Relaxed structures from a DFT study of the reaction Si-CH3 + HBr → Si-Br + CH4 of one molecule with one Si-CH3 bond in organosilicate glass (SiCOH) with two methyl groups to three Si (modelled as Si27C18O45H54)

They can include metastable forms, forms that only their symmetry keeps from distorting, and reference structures, such as a clean host or a free molecule. Many lattices were held, and may come from another functional. Learned potentials proposed many of the starting structures, and made any amorphous part.

A cell of the film after the gas was taken out (18 C, 54 H, 45 O and 27 Si atoms), relaxed in r2SCAN+rVV10:
144
Lattice="12.1381 -0.1756 0.0355 -0.1779 12.2876 0.3125 0.0369 0.3095 12.2571" pbc="T T T"
O 1.123 7.333 0.194
H 10.85 5.156 0.335
H 9.296 3.182 0.645
H 4 9.642 0.605
C 4.455 10.639 0.555
O 1.948 11.868 0.689
C 9.855 2.262 0.832
H 9.136 1.453 1.001
Si 10.68 9.355 1.002
H 5.461 10.581 0.98
O 4.161 1.082 1.069
O 7.136 4.593 1.107
O 4.686 6.863 1.236
Si 5.559 1.842 1.291
C 11.369 5.212 1.296
O 11.743 10.568 1.277
H 8.636 10.668 1.342
H 12.036 4.348 1.357
H 8.304 8.929 1.358
Si 3.381 11.852 1.425
Si 0.162 6.953 1.456
O 11.25 8.002 1.682
C 9.014 9.698 1.679
O 6.686 0.776 1.79
H 10.417 2.4 1.762
H 10.616 5.126 2.086
O 5.467 3.033 2.396
Si 6.568 4.238 2.614
O 1.091 6.817 2.779
Si 4.984 6.851 2.815
H 9.012 9.707 2.772
O 3.184 11.517 3.003
O 5.798 5.524 3.231
O 5.883 8.148 3.193
O 6.456 10.715 3.242
O 8.688 0.05 3.324
H 8.509 2.909 3.331
O 2.198 9.126 3.383
Si 6.907 12.26 3.448
H 11.523 11.94 3.511
O 3.596 6.882 3.636
C 7.931 3.746 3.733
Si 2.129 7.548 3.765
H 8.614 4.587 3.898
H 0.82 1.356 3.963
Si 5.905 9.467 4.118
Si 2.975 10.355 4.096
H 10.995 10.354 4.051
H 2.381 2.138 4.238
H 0.9 3.103 4.275
O 6.351 0.597 4.435
H 10.922 6.019 4.364
C 11.11 11.397 4.365
C 1.327 2.129 4.542
O 4.411 9.81 4.629
H 7.537 3.437 4.706
H 10.817 7.744 4.734
Si 9.499 12.067 4.918
C 10.93 6.749 5.178
H 11.845 11.404 5.176
O 1.629 7.399 5.286
O 9.795 1.201 5.387
O 6.852 9.251 5.407
O 2.17 10.899 5.379
H 10.057 6.563 5.813
O 8.801 10.965 5.891
O 4.256 0.163 5.957
Si 5.848 0.414 5.981
H 10.192 4.187 6.007
Si 0.351 6.828 6.118
Si 1.212 1.881 6.364
H 5.741 2.8 6.503
O 0.694 5.285 6.514
Si 7.505 10.241 6.542
Si 2.739 11.648 6.726
Si 10.232 1.882 6.801
H 3.82 5.572 6.791
O 1.814 0.456 6.858
C 9.758 3.657 6.858
H 8.678 3.819 6.852
O 6.409 11.388 6.931
O 11.834 1.751 6.975
C 6.195 1.92 6.972
H 7.266 2.089 7.099
O 2.063 3.076 7.077
O 0.225 7.737 7.452
Si 1.722 4.583 7.575
H 8.667 8.433 7.631
C 3.288 5.538 7.748
H 3.783 9.691 7.749
H 10.172 4.104 7.77
O 9.485 1.061 7.989
H 5.752 1.812 7.969
C 7.977 9.211 7.976
H 3.092 6.568 8.064
C 3.07 10.454 8.078
H 7.096 8.721 8.397
H 2.149 9.954 8.39
H 3.95 5.078 8.491
H 8.476 9.782 8.762
O 0.893 4.492 8.973
H 9.749 6.972 9.05
Si -0.058 7.935 9.029
H 3.487 10.961 8.954
O 11.818 9.355 9.281
Si 9.489 0.427 9.477
H 7.223 4.28 9.598
H 10.855 5.695 9.594
H 7.023 11.832 9.581
C 10.641 6.767 9.65
O 10.154 11.32 9.747
O 1.3 7.526 9.825
H 2.127 1.807 10.04
H 6.383 7.713 10.145
H 7.231 1.046 10.214
H 3.382 3.051 10.179
C 7.583 12.393 10.337
Si 11.273 10.365 10.404
O 10.218 1.46 10.49
Si 1.163 4.019 10.505
C 7.739 4.484 10.543
H 8.188 5.48 10.468
C 2.435 2.698 10.601
H 8.548 3.754 10.642
H 10.402 7.023 10.688
O 0.338 11.445 10.997
O 11.865 3.392 11.158
Si 1.896 6.929 11.198
O 3.476 7.251 11.2
C 6.229 7.958 11.2
O 1.656 5.338 11.328
H 5.994 9.024 11.272
H 7.57 11.816 11.27
H 2.627 2.406 11.636
O 5.238 5.329 11.632
O 10.621 9.502 11.627
Si 11.035 2.119 11.725
H 7.176 7.785 11.723
H 4.574 11.22 11.754
Si 6.542 4.391 11.931
Si 4.894 6.906 11.899
O 6.064 2.836 12.147
O 12.113 1.05 12.303
Si 0.456 12.049 12.508

A cell of the film with the gas or its products, at a minimum along the reaction's path (1 Br, 18 C, 55 H, 45 O and 27 Si atoms), relaxed in r2SCAN+rVV10:
146
Lattice="12.0142 -0.9735 0.2358 -0.9962 12.2226 0.3549 0.2379 0.334 12.0871" pbc="T T T"
O 0.546 6.199 0.336
H 6.263 3.014 0.493
H 3.621 1.741 0.617
Si 2.024 5.579 0.552
H 7.962 2.731 0.907
O 4.137 8.817 0.922
Si 11.22 5.5 1.446
H 10.065 9.703 1.41
H 9.29 11.281 1.599
O 7.907 6.014 1.743
O 2.313 5.407 2.128
H -0.403 8.768 2.051
C 9.804 10.481 2.135
O 10.765 4.116 2.175
H 11.456 1.065 2.322
O 5.764 7.371 2.401
Si 4.635 8.527 2.419
H 9.724 1.355 2.482
C -0.556 7.775 2.485
H 10.729 10.904 2.536
Si 7.267 7.005 2.84
H 1.578 9.782 2.927
C 10.683 1.433 3.004
O 8.144 8.346 2.991
H 0.295 7.547 3.135
O 5.216 9.896 3.053
H 7.316 3.691 3.309
O 3.415 8.011 3.345
H 3.404 2.818 3.377
H 10.573 6.843 3.363
H 0.635 11.205 3.4
Si 11.018 3.175 3.487
Si 8.766 9.768 3.477
H 7.613 1.964 3.594
Si 2.062 4.881 3.645
C 1.454 10.546 3.699
H 2.372 11.143 3.721
O 0.542 4.328 3.757
H 5.783 0.316 3.925
H 10.649 0.774 3.877
O 7.535 10.752 3.917
H 1.145 2.053 4.043
H 4.336 4.191 3.995
C 7.354 2.912 4.077
C 3.374 3.667 4.066
O 7.248 6.187 4.226
H 0.658 0.4 4.444
Si 6.005 10.419 4.382
H 6.352 2.803 4.504
C 6.122 -0.352 4.723
O 10.039 3.645 4.694
O 2.194 6.142 4.676
H 2.3 0.941 4.812
C 1.254 1.256 4.777
Si 3.074 7.478 4.838
O 9.674 9.501 4.799
H 3.269 3.291 5.087
Si 1.144 9.771 5.344
H 6.742 0.226 5.414
Si 8.591 3.335 5.375
O -0.307 9.037 5.417
O 6.078 9.2 5.471
O 9.324 7.002 5.645
O 2.255 8.616 5.63
H 4.241 11.529 5.631
Si 7.921 6.209 5.699
O 4.426 7.173 5.684
Si 10.139 8.38 5.865
O 8.153 4.694 6.181
Si 0.617 1.732 6.433
Si 5.628 7.978 6.425
H 8.042 11.196 6.394
O 11.056 1.107 6.543
O 8.672 2.142 6.464
O 1.25 10.875 6.519
O 6.874 6.967 6.675
H 4.686 4.972 6.873
O 1.394 3.025 7.062
H 5.868 3.68 7.082
Si 9.582 1.029 7.232
H 1.214 6.151 7.271
O 9.889 8.951 7.349
O 0.786 0.459 7.443
C 7.902 11.561 7.416
C 4.994 4.158 7.535
H 4.187 3.418 7.568
H 2.87 5.772 7.745
H 6.843 11.501 7.676
O 5.174 8.488 7.889
H 3.76 0.46 8.042
Si 0.772 11.396 7.992
C 1.827 5.7 8.059
H 8.455 10.881 8.07
H 11.108 6.316 8.276
Si 1.26 3.98 8.381
O -0.059 10.213 8.736
O 9.695 1.421 8.807
Si 10.464 8.6 8.842
C 2.252 11.882 8.939
H 1.699 6.303 8.967
H 9.509 6.35 9.019
Br 6.273 0.995 9.1
H 6.776 2.355 9.133
O 11.719 3.094 9.069
C 10.516 6.779 9.074
H 2.958 11.056 9.066
Si 5.443 4.731 9.233
O 5.453 6.34 9.396
Si 5.572 7.944 9.374
H 2.979 0.055 9.566
O 2.112 3.251 9.569
O 6.932 4.112 9.556
O 7.08 8.393 9.717
Si 10.449 2.437 9.828
O 9.505 9.379 9.896
H 10.955 6.48 10.03
O 9.434 3.648 10.206
O 4.462 4.143 10.385
O 4.553 8.626 10.424
H 1.485 9.151 10.589
H 7.441 11.488 10.585
Si 8.125 9.141 10.716
Si 8.003 4.102 10.795
Si 3.067 3.468 10.863
H 11.587 0.674 11.107
H 4.027 1.224 11.165
O 8.08 5.646 11.283
C 10.966 1.543 11.351
H 2.24 10.518 11.425
C 7.45 10.716 11.362
C 2.031 9.447 11.49
C 3.371 1.882 11.742
Si 3.591 8.512 11.725
H 6.425 10.581 11.722
H 10.089 1.191 11.905
H 2.432 1.355 11.942
H 7.363 1.97 11.87
O 2.335 4.489 11.899
H 11.539 2.208 12.007
O 3.344 6.928 12.006
O 8.475 8.143 11.961
C 7.465 3.015 12.181
H 8.055 11.083 12.196
H 1.371 9.288 12.35
O 10.35 6.297 12.441
Si 8.771 6.612 12.358

A cell of the film with the gas or its products, at a minimum along the reaction's path (1 Br, 18 C, 55 H, 45 O and 27 Si atoms), relaxed in r2SCAN+rVV10:
146
Lattice="12.0142 -0.9735 0.2358 -0.9962 12.2226 0.3549 0.2379 0.334 12.0871" pbc="T T T"
O 0.588 6.201 0.317
H 1.152 8.961 0.309
H 6.158 3.004 0.422
H 3.639 1.727 0.638
Si 2.063 5.587 0.576
H 7.839 2.655 0.858
O 4.147 8.839 0.95
Si 11.267 5.487 1.44
H 10.076 9.699 1.411
H 9.317 11.284 1.612
O 7.963 6.013 1.796
H -0.399 8.762 2.05
C 9.832 10.479 2.14
O 10.839 4.095 2.167
O 2.309 5.441 2.162
H 11.512 1.055 2.355
O 5.794 7.375 2.384
Si 4.666 8.533 2.438
H 9.779 1.357 2.479
C -0.517 7.763 2.481
H 10.767 10.892 2.529
Si 7.289 7.016 2.859
C 10.729 1.43 3.02
O 8.162 8.359 3.007
H 1.606 9.797 2.969
H 0.351 7.556 3.115
O 5.263 9.894 3.072
H 7.327 3.764 3.233
H 3.407 2.827 3.36
H 10.622 6.807 3.376
O 3.458 8.016 3.38
H 0.651 11.211 3.444
H 7.61 2.03 3.491
Si 11.059 3.175 3.495
Si 8.8 9.773 3.489
Si 2.085 4.895 3.675
C 1.473 10.557 3.744
O 0.568 4.337 3.808
H 2.389 11.159 3.773
H 5.805 0.305 3.925
H 10.672 0.771 3.892
O 7.579 10.764 3.938
C 7.354 2.973 3.987
H 4.362 4.187 3.974
H 1.17 2.064 4.078
C 3.398 3.669 4.058
O 7.236 6.219 4.256
H 6.35 2.862 4.407
Si 6.049 10.425 4.401
H 0.661 0.413 4.466
C 6.164 -0.342 4.732
O 10.046 3.663 4.666
O 2.237 6.146 4.715
C 1.261 1.263 4.809
O 9.715 9.493 4.805
H 2.303 0.937 4.854
Si 3.112 7.488 4.874
H 3.311 3.283 5.078
Si 8.582 3.35 5.307
H 6.791 0.258 5.397
O -0.282 9.022 5.444
Si 1.164 9.769 5.382
O 6.128 9.206 5.49
Si 7.932 6.211 5.719
O 9.343 6.993 5.655
O 4.461 7.192 5.725
O 2.284 8.623 5.661
H 4.297 11.544 5.664
Si 10.163 8.369 5.877
O 8.159 4.682 6.163
O 8.645 2.095 6.329
H 8.111 11.149 6.395
Si 0.622 1.737 6.462
Si 5.669 7.996 6.458
O 11.067 1.154 6.58
O 1.255 10.866 6.569
O 6.907 6.972 6.714
H 4.678 4.955 6.841
O 1.416 3.007 7.11
H 5.831 3.632 7.076
Si 9.559 1.042 7.165
H 1.199 6.115 7.288
O 9.903 8.946 7.356
C 7.939 11.549 7.398
O 0.751 0.449 7.457
C 4.967 4.141 7.513
H 4.141 3.423 7.553
H 6.876 11.459 7.638
H 2.832 5.771 7.865
O 5.224 8.534 7.913
Si 0.754 11.4 8.028
H 3.692 0.53 8.088
C 1.772 5.687 8.117
H 8.5 10.913 8.091
H 11.097 6.316 8.298
Si 1.229 3.958 8.429
O 9.526 1.501 8.742
O -0.076 10.221 8.78
Si 10.451 8.599 8.861
Br 6.239 0.91 9.049
H 1.583 6.298 9.008
H 9.496 6.35 9.04
C 2.214 11.933 8.988
H 7.612 1.353 9.055
O 11.668 3.021 9.061
C 10.503 6.779 9.095
H 2.945 11.131 9.123
Si 5.428 4.723 9.205
O 5.332 6.34 9.362
Si 5.553 7.93 9.394
O 6.94 4.22 9.52
H 2.913 0.097 9.612
O 2.06 3.247 9.64
Si 10.368 2.423 9.809
O 7.075 8.293 9.784
O 9.467 9.377 9.893
H 10.942 6.481 10.052
O 9.408 3.65 10.243
O 4.464 4.101 10.359
O 4.555 8.647 10.443
H 1.481 9.135 10.636
H 7.206 11.352 10.595
Si 8.116 9.089 10.747
Si 7.95 4.112 10.78
Si 3.08 3.457 10.889
H 11.391 0.516 10.982
H 4.039 1.205 11.191
C 10.845 1.42 11.276
O 8.074 5.625 11.352
H 2.242 10.516 11.445
C 7.415 10.647 11.404
C 2.037 9.445 11.526
H 9.956 1.117 11.839
C 3.385 1.867 11.765
H 7.225 1.958 11.774
Si 3.608 8.525 11.752
H 11.484 2.01 11.943
H 6.478 10.462 11.94
H 2.447 1.339 11.97
O 2.399 4.484 11.954
O 3.388 6.937 12.042
O 8.532 8.122 11.993
C 7.358 2.989 12.117
H 8.119 11.118 12.095
O 10.381 6.264 12.448
Si 8.803 6.587 12.396

A cell of the film with the gas or its products, at a minimum along the reaction's path (1 Br, 18 C, 55 H, 45 O and 27 Si atoms), relaxed in r2SCAN+rVV10:
146
Lattice="12.0142 -0.9735 0.2358 -0.9962 12.2226 0.3549 0.2379 0.334 12.0871" pbc="T T T"
O 10.128 5.837 0.549
O 0.556 6.044 0.541
Si 8.543 6.134 0.549
H 1.128 8.848 0.495
H 3.493 1.552 0.712
H 5.181 4.806 0.726
H 7.782 2.138 0.829
Si 2.05 5.474 0.784
O 4.153 8.781 1.148
H 4.594 3.445 1.718
C 5.272 4.299 1.687
Si 11.244 5.418 1.652
H 10.031 9.76 1.667
H 6.297 3.96 1.817
H 9.241 11.334 1.84
O 8.027 6.036 2.079
H -0.397 8.729 2.157
O 2.294 5.272 2.362
C 9.77 10.548 2.382
O 10.761 4.087 2.453
H 5.012 4.997 2.481
H 11.334 1.053 2.605
O 5.839 7.403 2.624
C -0.486 7.746 2.629
Si 4.655 8.5 2.647
H 9.615 1.383 2.812
H 10.697 10.982 2.767
Si 7.326 7.035 3.122
H 1.612 9.788 3.131
H 0.419 7.566 3.219
C 10.589 1.431 3.311
O 8.179 8.391 3.269
O 5.174 9.888 3.293
O 3.439 7.925 3.541
H 10.691 6.811 3.57
H 0.704 11.229 3.619
H 3.303 2.655 3.658
H 7.312 3.687 3.737
Si 8.749 9.837 3.738
Si 10.993 3.163 3.777
Si 2.055 4.776 3.892
C 1.507 10.547 3.91
H 2.441 11.119 3.938
H 7.651 1.966 4.01
O 0.526 4.262 4.025
H 5.76 0.347 4.135
H 10.56 0.763 4.177
O 7.486 10.787 4.159
H 0.995 1.929 4.279
C 3.288 3.498 4.354
H 4.284 3.951 4.36
C 7.383 2.907 4.501
O 7.258 6.233 4.516
Si 5.958 10.434 4.616
H 0.534 0.285 4.75
C 6.057 -0.338 4.935
O 2.238 6.056 4.888
H 2.2 0.835 4.988
C 1.155 1.147 5.02
H 6.394 2.781 4.95
O 10.063 3.68 5.001
Si 3.083 7.413 5.04
O 9.659 9.608 5.065
H 3.077 3.124 5.359
Si 1.165 9.751 5.539
O -0.317 9.084 5.579
H 6.656 0.222 5.657
O 6.041 9.231 5.72
Si 8.646 3.384 5.752
O 2.226 8.545 5.799
H 4.151 11.546 5.802
O 9.313 7.106 5.917
O 4.434 7.166 5.901
Si 7.936 6.269 5.988
Si 10.152 8.471 6.102
O 8.227 4.778 6.499
Si 0.647 1.666 6.707
Si 5.604 7.992 6.66
O 1.298 10.812 6.752
H 7.724 11.294 6.794
O 11.055 0.896 6.943
O 8.803 2.232 6.875
O 6.875 7.025 6.949
O 1.366 3.05 7.193
H 1.168 6.19 7.398
Br 4.961 3.965 7.452
Si 9.587 1.021 7.626
O 9.981 9.06 7.591
O 1.044 0.489 7.764
H 2.847 5.829 7.813
C 7.695 11.649 7.828
O 5.121 8.493 8.122
H 4.077 0.184 8.211
C 1.816 5.748 8.162
Si 0.923 11.347 8.249
H 6.65 11.712 8.15
H 8.201 10.888 8.431
Si 1.286 4.022 8.502
H 11.155 6.345 8.455
O 0.002 10.244 9.023
H 1.706 6.344 9.077
Si 10.525 8.634 9.077
C 2.502 11.664 9.127
O 9.739 1.392 9.207
O 11.753 3.113 9.223
H 9.551 6.387 9.185
H 3.106 10.755 9.215
C 10.563 6.806 9.254
Si 5.525 4.696 9.456
O 5.378 6.292 9.55
Si 5.548 7.899 9.576
O 2.154 3.317 9.694
O 7.031 4.194 9.69
O 7.077 8.294 9.901
Si 10.545 2.494 10.097
O 9.507 9.334 10.136
H 2.325 12.067 10.125
H 10.989 6.485 10.21
O 9.538 3.728 10.423
O 4.549 4.03 10.548
O 4.564 8.549 10.674
H 1.49 9.044 10.824
H 7.138 11.242 10.806
Si 8.124 9.014 10.925
Si 3.106 3.417 10.994
Si 8.033 3.966 10.956
H 4.092 1.177 11.223
H 11.776 0.834 11.416
H 7.663 1.599 11.415
C 11.153 1.707 11.646
C 7.424 10.563 11.616
C 2.025 9.354 11.726
H 2.209 10.43 11.659
H 2.422 1.203 11.823
C 3.358 1.769 11.777
O 8.002 5.376 11.761
C 7.475 2.528 11.967
Si 3.599 8.447 11.974
O 2.438 4.409 12.093
O 8.469 7.958 12.114
H 11.748 2.414 12.235
H 6.407 2.581 12.191
H 6.537 10.366 12.228
H 8.164 11.082 12.232
H 10.315 1.371 12.265
O 3.356 6.869 12.285

A cell of the film after the reaction, with the volatile product taken out (1 Br, 17 C, 51 H, 45 O and 27 Si atoms), relaxed in r2SCAN+rVV10:
141
Lattice="12.0142 -0.9735 0.2358 -0.9962 12.2226 0.3549 0.2379 0.334 12.0871" pbc="T T T"
C 7.195 2.558 0.267
O 0.553 6.125 0.548
Si 8.545 6.22 0.506
H 1.16 8.843 0.517
O 10.121 5.882 0.554
H 3.568 1.628 0.735
H 6.215 2.859 0.652
Si 2.033 5.513 0.764
H 7.902 2.58 1.105
O 4.176 8.714 1.14
H 10.007 9.672 1.601
Si 11.227 5.439 1.657
H 9.269 11.265 1.808
O 7.962 5.997 2
H -0.426 8.725 2.234
O 2.334 5.371 2.339
C 9.783 10.457 2.331
O 10.77 4.067 2.406
H 11.408 1.002 2.583
Si 4.653 8.447 2.65
O 5.786 7.295 2.665
C -0.542 7.732 2.678
H 10.728 10.858 2.707
H 9.684 1.332 2.759
Si 7.301 6.969 3.099
H 1.592 9.756 3.143
O 8.143 8.334 3.238
C 10.652 1.395 3.269
H 0.337 7.529 3.299
O 5.228 9.829 3.259
H 3.347 2.716 3.469
H 7.357 3.651 3.615
H 10.61 6.787 3.588
O 3.42 7.949 3.564
Si 11.03 3.136 3.724
Si 8.762 9.765 3.697
H 0.738 11.222 3.654
Si 2.091 4.805 3.844
H 7.651 1.931 3.939
C 1.525 10.515 3.926
H 2.476 11.059 3.938
O 0.568 4.266 3.954
H 5.757 0.271 4.086
H 10.612 0.746 4.149
H 4.352 4.021 4.125
O 7.525 10.745 4.131
C 3.371 3.536 4.194
H 1.063 1.97 4.288
C 7.401 2.891 4.401
O 7.31 6.155 4.486
Si 5.999 10.385 4.586
H 0.605 0.317 4.727
H 6.406 2.798 4.846
O 2.258 6.04 4.897
H 2.258 0.878 5.018
C 1.209 1.182 5.025
O 10.093 3.631 4.952
O 9.681 9.527 5.016
Si 3.095 7.404 5.059
H 3.264 3.122 5.199
C 5.095 11.838 5.252
H 6.704 0.208 5.581
O -0.29 9.056 5.607
Si 1.188 9.73 5.562
Si 8.658 3.337 5.674
O 6.087 9.186 5.694
O 2.244 8.525 5.842
H 4.209 11.5 5.802
O 9.349 7.044 5.913
O 4.456 7.146 5.9
Si 7.97 6.21 5.965
Si 10.168 8.423 6.09
O 8.251 4.712 6.464
Si 5.646 7.956 6.644
Si 0.651 1.672 6.705
H 7.771 11.227 6.733
O 8.779 2.153 6.764
O 1.32 10.812 6.757
O 11.056 0.876 6.916
O 6.905 6.971 6.917
O 1.335 3.06 7.223
H 1.138 6.183 7.442
Br 4.927 3.954 7.491
Si 9.57 0.979 7.563
O 9.967 9.034 7.567
O 1.041 0.485 7.753
C 7.711 11.589 7.763
H 2.802 5.814 7.905
O 5.186 8.474 8.107
H 6.658 11.639 8.06
C 1.76 5.739 8.226
Si 0.922 11.347 8.248
H 4.059 0.207 8.267
H 8.214 10.843 8.386
Si 1.223 4.011 8.546
H 11.114 6.342 8.47
O -0.006 10.236 9.001
O 9.67 1.376 9.139
H 1.628 6.338 9.136
Si 10.511 8.641 9.063
H 9.525 6.4 9.233
C 2.48 11.672 9.16
O 11.683 3.088 9.251
C 10.539 6.816 9.274
H 3.094 10.77 9.253
Si 5.478 4.685 9.501
O 5.428 6.288 9.556
Si 5.581 7.897 9.577
O 2.081 3.294 9.74
O 6.942 4.087 9.781
O 7.096 8.305 9.941
Si 10.462 2.436 10.088
O 9.506 9.379 10.109
H 10.986 6.509 10.225
H 2.272 12.061 10.158
O 9.451 3.647 10.472
O 4.449 4.103 10.59
O 4.567 8.563 10.639
H 1.5 9.117 10.84
H 7.138 11.307 10.757
Si 8.137 9.08 10.929
Si 3.036 3.43 11.035
Si 7.991 4.042 11.025
H 4.052 1.201 11.248
H 11.672 0.722 11.368
C 11.052 1.592 11.613
O 8.036 5.572 11.571
C 7.42 10.64 11.578
C 2.05 9.377 11.749
H 2.252 10.452 11.73
C 3.355 1.805 11.837
Si 3.612 8.436 11.944
H 2.432 1.233 11.977
H 7.359 1.86 11.996
O 2.346 4.408 12.135
H 10.203 1.248 12.213
H 11.643 2.279 12.229
O 3.351 6.848 12.193
O 8.516 8.085 12.166
H 6.53 10.441 12.186
H 8.15 11.168 12.196

A cell of the film after the reaction, with the volatile product taken out (1 Br, 17 C, 51 H, 45 O and 27 Si atoms), relaxed in r2SCAN+rVV10:
141
Lattice="12.0142 -0.9735 0.2358 -0.9962 12.2226 0.3549 0.2379 0.334 12.0871" pbc="T T T"
C 7.189 2.524 0.252
O 10.112 5.887 0.548
O 0.553 6.154 0.542
Si 8.533 6.213 0.502
H 1.176 8.881 0.509
H 6.208 2.818 0.641
H 3.593 1.656 0.725
Si 2.025 5.524 0.76
H 7.896 2.531 1.09
O 4.178 8.724 1.133
H 10.029 9.691 1.616
Si 11.222 5.453 1.65
H 9.277 11.279 1.816
O 7.957 6.003 2
H -0.421 8.736 2.235
O 2.316 5.368 2.336
C 9.791 10.473 2.344
O 10.777 4.076 2.397
H 11.397 1.016 2.576
Si 4.65 8.458 2.643
O 5.786 7.31 2.665
C -0.555 7.743 2.675
H 10.73 10.882 2.729
H 9.673 1.342 2.76
Si 7.302 6.981 3.095
H 1.589 9.764 3.143
O 8.147 8.345 3.229
C 10.643 1.407 3.265
H 0.311 7.529 3.311
O 5.218 9.842 3.256
H 3.331 2.72 3.477
H 7.321 3.672 3.629
H 10.586 6.806 3.572
O 3.413 7.954 3.55
H 0.684 11.203 3.648
Si 11.021 3.149 3.72
Si 8.761 9.774 3.7
Si 2.078 4.81 3.845
H 7.638 1.951 3.926
C 1.497 10.525 3.922
H 2.428 11.103 3.93
O 0.555 4.274 3.965
H 5.751 0.282 4.077
H 10.608 0.758 4.146
H 4.34 4.027 4.12
O 7.52 10.751 4.126
C 3.359 3.543 4.197
H 1.058 1.981 4.282
C 7.38 2.902 4.404
O 7.311 6.168 4.482
Si 5.992 10.397 4.581
H 0.593 0.328 4.716
H 6.39 2.79 4.856
O 10.072 3.647 4.938
O 2.249 6.051 4.89
H 2.249 0.881 5.007
C 1.201 1.19 5.016
Si 3.09 7.413 5.047
O 9.673 9.534 5.024
H 3.257 3.134 5.205
C 5.091 11.852 5.243
H 6.702 0.223 5.57
O -0.295 9.061 5.615
Si 1.181 9.739 5.56
Si 8.644 3.347 5.671
O 6.076 9.199 5.69
O 2.244 8.537 5.831
H 4.205 11.516 5.796
O 9.346 7.051 5.918
O 4.452 7.152 5.884
Si 7.965 6.22 5.964
Si 10.163 8.43 6.096
O 8.24 4.721 6.464
Si 5.636 7.965 6.636
Si 0.646 1.679 6.697
H 7.763 11.239 6.718
O 8.775 2.164 6.761
O 1.321 10.821 6.753
O 11.052 0.888 6.906
O 6.898 6.984 6.911
O 1.334 3.064 7.218
H 1.128 6.185 7.434
Br 4.92 3.969 7.49
Si 9.566 0.986 7.555
O 9.964 9.041 7.574
O 1.03 0.489 7.744
C 7.706 11.598 7.75
H 2.793 5.819 7.891
H 6.654 11.648 8.049
O 5.17 8.475 8.099
C 1.754 5.744 8.217
Si 0.921 11.358 8.243
H 4.052 0.232 8.253
H 8.209 10.848 8.368
Si 1.221 4.015 8.539
H 11.118 6.347 8.465
O 0.001 10.243 8.998
O 9.668 1.375 9.133
H 1.625 6.344 9.126
Si 10.518 8.645 9.066
O 11.681 3.088 9.246
H 9.533 6.404 9.236
H 3.097 10.799 9.248
C 2.478 11.697 9.151
C 10.548 6.819 9.273
Si 5.482 4.692 9.498
O 5.457 6.295 9.552
Si 5.588 7.905 9.565
O 2.081 3.299 9.733
O 6.937 4.074 9.78
O 7.104 8.331 9.908
Si 10.462 2.433 10.083
O 9.519 9.38 10.12
H 2.269 12.091 10.147
H 10.998 6.511 10.222
O 9.449 3.64 10.471
O 4.443 4.129 10.587
O 4.581 8.559 10.639
H 1.497 9.089 10.834
H 7.139 11.314 10.765
Si 8.137 9.084 10.919
Si 3.033 3.446 11.028
Si 7.986 4.024 11.025
H 4.054 1.22 11.238
H 11.656 0.702 11.359
C 11.056 1.585 11.606
O 8.023 5.548 11.584
C 7.424 10.64 11.58
C 2.058 9.38 11.726
H 2.265 10.451 11.664
C 3.366 1.826 11.833
Si 3.618 8.438 11.938
H 2.445 1.255 11.991
H 7.351 1.832 11.964
O 2.33 4.423 12.123
O 8.489 8.07 12.148
H 10.207 1.261 12.218
H 11.667 2.264 12.211
O 3.355 6.853 12.198
H 6.538 10.438 12.19
H 8.159 11.164 12.198
